Relaxed structures: Cd(0001) on Sc2O3(110) (bixbyite structure)

The metal film is strained to fit the substrate, and the learned potential PET-MAD placed it. DFT then relaxed the substrate's upper half and the film's two nearest planes, with the rest of the film rigid.

The substrate's slab alone (96 O and 64 Sc atoms), relaxed in r2SCAN+rVV10:
160
Lattice="8.4983 0 0 2.8328 16.0246 0 0 0 34.8331" pbc="T T F"
O 5.356 1.201 5.5
O 4.779 6.732 5.508
O 2.523 9.213 5.5
O 10.444 14.744 5.508
Sc 1.056 5.086 5.617
O 8.932 7.026 5.58
Sc 6.721 13.098 5.617
O 6.099 15.039 5.58
O 2.112 3.327 5.669
O 7.778 11.339 5.669
Sc 4.031 2.662 5.793
O 7.66 4.728 5.83
Sc 6.845 6.725 5.796
Sc 9.697 10.675 5.793
O 4.827 12.741 5.83
Sc 4.013 14.737 5.796
O 0.856 0.672 5.874
O 6.522 8.684 5.874
Sc 7.277 0.722 5.96
Sc 4.444 8.734 5.96
O 4.845 3.979 7
Sc 1.595 7.855 7.01
O 10.511 11.991 7
Sc 7.261 15.867 7.01
Sc 1.361 2.012 7.245
O 2.139 5.746 7.156
Sc 7.027 10.024 7.245
O 7.804 13.758 7.156
O 7.809 2.316 7.304
Sc 4.238 5.977 7.326
O 4.976 10.328 7.304
Sc 9.903 13.989 7.326
O 3.474 1.665 7.42
O 9.14 9.677 7.42
Sc 6.873 4.112 7.621
Sc 4.04 12.124 7.621
O 6.303 6.198 7.683
O 3.655 7.965 7.674
O 3.47 14.211 7.683
O 9.321 15.977 7.674
O 0.818 0.731 8.933
Sc 4.021 3.147 8.887
O 9.319 7.304 8.915
O 6.483 8.743 8.933
Sc 9.687 11.159 8.887
O 6.487 15.316 8.915
O 1.894 3.238 8.996
O 7.559 11.25 8.996
Sc 7.296 1.279 9.107
Sc 1.614 5.287 9.134
Sc 4.463 9.291 9.107
Sc 7.28 13.3 9.134
O 8.089 4.862 9.195
O 5.256 12.874 9.195
O 6.062 3.002 9.269
O 3.776 5.174 9.267
O 3.229 11.015 9.269
O 9.441 13.187 9.267
Sc 7.292 6.878 9.362
Sc 4.459 14.89 9.362
O 6.336 0.096 10.507
O 3.503 8.108 10.507
Sc 1.61 1.864 10.559
O 3.761 2.042 10.587
Sc 7.275 9.876 10.559
O 9.427 10.054 10.587
Sc 7.076 4.009 10.836
O 6.078 5.863 10.77
Sc 1.416 8.01 10.808
Sc 4.243 12.021 10.836
O 3.245 13.876 10.77
Sc 7.081 16.023 10.808
O 8.086 2.149 10.91
O 5.253 10.161 10.91
O 1.897 5.97 11.083
Sc 4.046 6.153 11.085
O 7.563 13.982 11.083
Sc 9.712 14.165 11.085
O 7.829 7.912 11.157
O 4.996 15.925 11.157
Sc 6.876 1.147 12.319
Sc 4.043 9.16 12.319
O 1.894 2.821 12.402
O 8.089 4.99 12.41
O 7.56 10.833 12.402
O 5.256 13.002 12.41
O 6.07 3.14 12.473
O 3.237 11.152 12.473
Sc 4.039 2.721 12.59
Sc 6.878 6.715 12.57
Sc 9.705 10.733 12.59
Sc 4.045 14.728 12.57
O 4.844 0.722 12.72
O 3.76 4.774 12.662
O 4.843 7.283 12.732
O 2.011 8.734 12.72
O 9.425 12.787 12.662
O 10.509 15.296 12.732
Sc 1.614 4.873 12.848
Sc 7.28 12.886 12.848
O 7.821 1.776 14.045
O 7.697 7.995 13.977
O 4.988 9.788 14.045
O 4.864 16.008 13.977
Sc 7.284 3.85 14.051
Sc 4.451 11.862 14.051
Sc 1.414 2.002 14.259
Sc 4.239 6.008 14.293
O 2.166 6.34 14.259
Sc 7.079 10.014 14.259
Sc 9.905 14.021 14.293
O 7.831 14.352 14.259
O 6.326 5.66 14.366
O 3.494 13.672 14.366
Sc 4.029 0.152 14.513
Sc 9.694 8.164 14.513
O 3.49 2.231 14.574
O 9.155 10.243 14.574
O 0.822 4.009 14.651
O 6.487 12.021 14.651
Sc 6.846 7.106 15.805
Sc 4.013 15.118 15.805
O 6.454 3.248 15.867
O 3.641 4.715 15.919
O 4.737 7.242 15.9
O 3.621 11.261 15.867
O 9.306 12.728 15.919
O 10.403 15.254 15.9
O 0.93 1.198 16.133
Sc 7.281 1.267 16.063
Sc 1.636 5.294 16.142
O 6.595 9.21 16.133
Sc 4.448 9.279 16.063
Sc 7.302 13.306 16.142
O 5.215 0.88 16.156
O 8.916 7.011 16.218
O 2.382 8.893 16.156
O 6.083 15.023 16.218
Sc 4.385 2.84 16.459
Sc 10.05 10.852 16.459
O 9.204 4.085 17.477
Sc 4.487 5.781 17.463
O 6.58 5.99 17.459
O 6.372 12.097 17.477
Sc 10.152 13.793 17.463
O 3.748 14.003 17.459
Sc 7.033 3.984 17.646
Sc 9.903 7.987 17.61
Sc 4.2 11.997 17.646
Sc 7.07 15.999 17.61
O 3.154 1.708 17.816
Sc 1.152 2.216 17.805
O 2.604 6.429 17.837
O 8.82 9.72 17.816
Sc 6.817 10.229 17.805
O 8.27 14.441 17.837
O 7.653 1.958 17.983
O 4.82 9.97 17.983
O 5.056 3.921 18.064
O 2.224 11.934 18.064

The strained film alone (72 Cd atoms), relaxed in r2SCAN+rVV10:
72
Lattice="8.4983 0 0 2.8328 16.0246 0 0 0 34.8331" pbc="T T F"
Cd 2 1.452 20.421
Cd 4.832 1.452 20.421
Cd 7.665 1.452 20.421
Cd 3.416 4.123 20.421
Cd 6.249 4.123 20.421
Cd 9.082 4.123 20.421
Cd 2 6.794 20.421
Cd 4.832 6.794 20.421
Cd 7.665 6.794 20.421
Cd 3.416 9.464 20.421
Cd 6.249 9.465 20.421
Cd 9.082 9.465 20.421
Cd 4.832 12.135 20.421
Cd 7.665 12.135 20.421
Cd 10.498 12.135 20.421
Cd 3.416 14.806 20.421
Cd 6.249 14.806 20.421
Cd 9.082 14.806 20.421
Cd 0.59 0.755 23.168
Cd 3.423 0.755 23.168
Cd 6.256 0.755 23.168
Cd 2.006 3.426 23.168
Cd 4.839 3.426 23.168
Cd 7.672 3.426 23.168
Cd 3.423 6.097 23.168
Cd 6.255 6.097 23.168
Cd 9.088 6.097 23.168
Cd 2.006 8.768 23.168
Cd 4.839 8.768 23.168
Cd 7.672 8.768 23.168
Cd 3.423 11.438 23.168
Cd 6.255 11.438 23.168
Cd 9.088 11.438 23.168
Cd 4.839 14.109 23.168
Cd 7.672 14.109 23.168
Cd 10.505 14.109 23.168
Cd 2.003 1.521 25.905
Cd 4.836 1.521 25.905
Cd 7.669 1.521 25.905
Cd 3.419 4.192 25.905
Cd 6.252 4.192 25.905
Cd 9.085 4.192 25.905
Cd 2.003 6.862 25.905
Cd 4.836 6.862 25.905
Cd 7.669 6.862 25.905
Cd 3.419 9.533 25.905
Cd 6.252 9.533 25.905
Cd 9.085 9.533 25.905
Cd 4.836 12.204 25.905
Cd 7.669 12.204 25.905
Cd 10.501 12.204 25.905
Cd 3.419 14.875 25.905
Cd 6.252 14.875 25.905
Cd 9.085 14.875 25.905
Cd 0.587 0.631 28.691
Cd 3.419 0.631 28.691
Cd 6.252 0.631 28.691
Cd 2.003 3.301 28.691
Cd 4.836 3.301 28.691
Cd 7.669 3.301 28.691
Cd 3.419 5.972 28.691
Cd 6.252 5.972 28.691
Cd 9.085 5.972 28.691
Cd 2.003 8.643 28.691
Cd 4.836 8.643 28.691
Cd 7.669 8.643 28.691
Cd 3.419 11.314 28.691
Cd 6.252 11.314 28.691
Cd 9.085 11.314 28.691
Cd 4.836 13.984 28.691
Cd 7.669 13.984 28.691
Cd 10.501 13.984 28.691
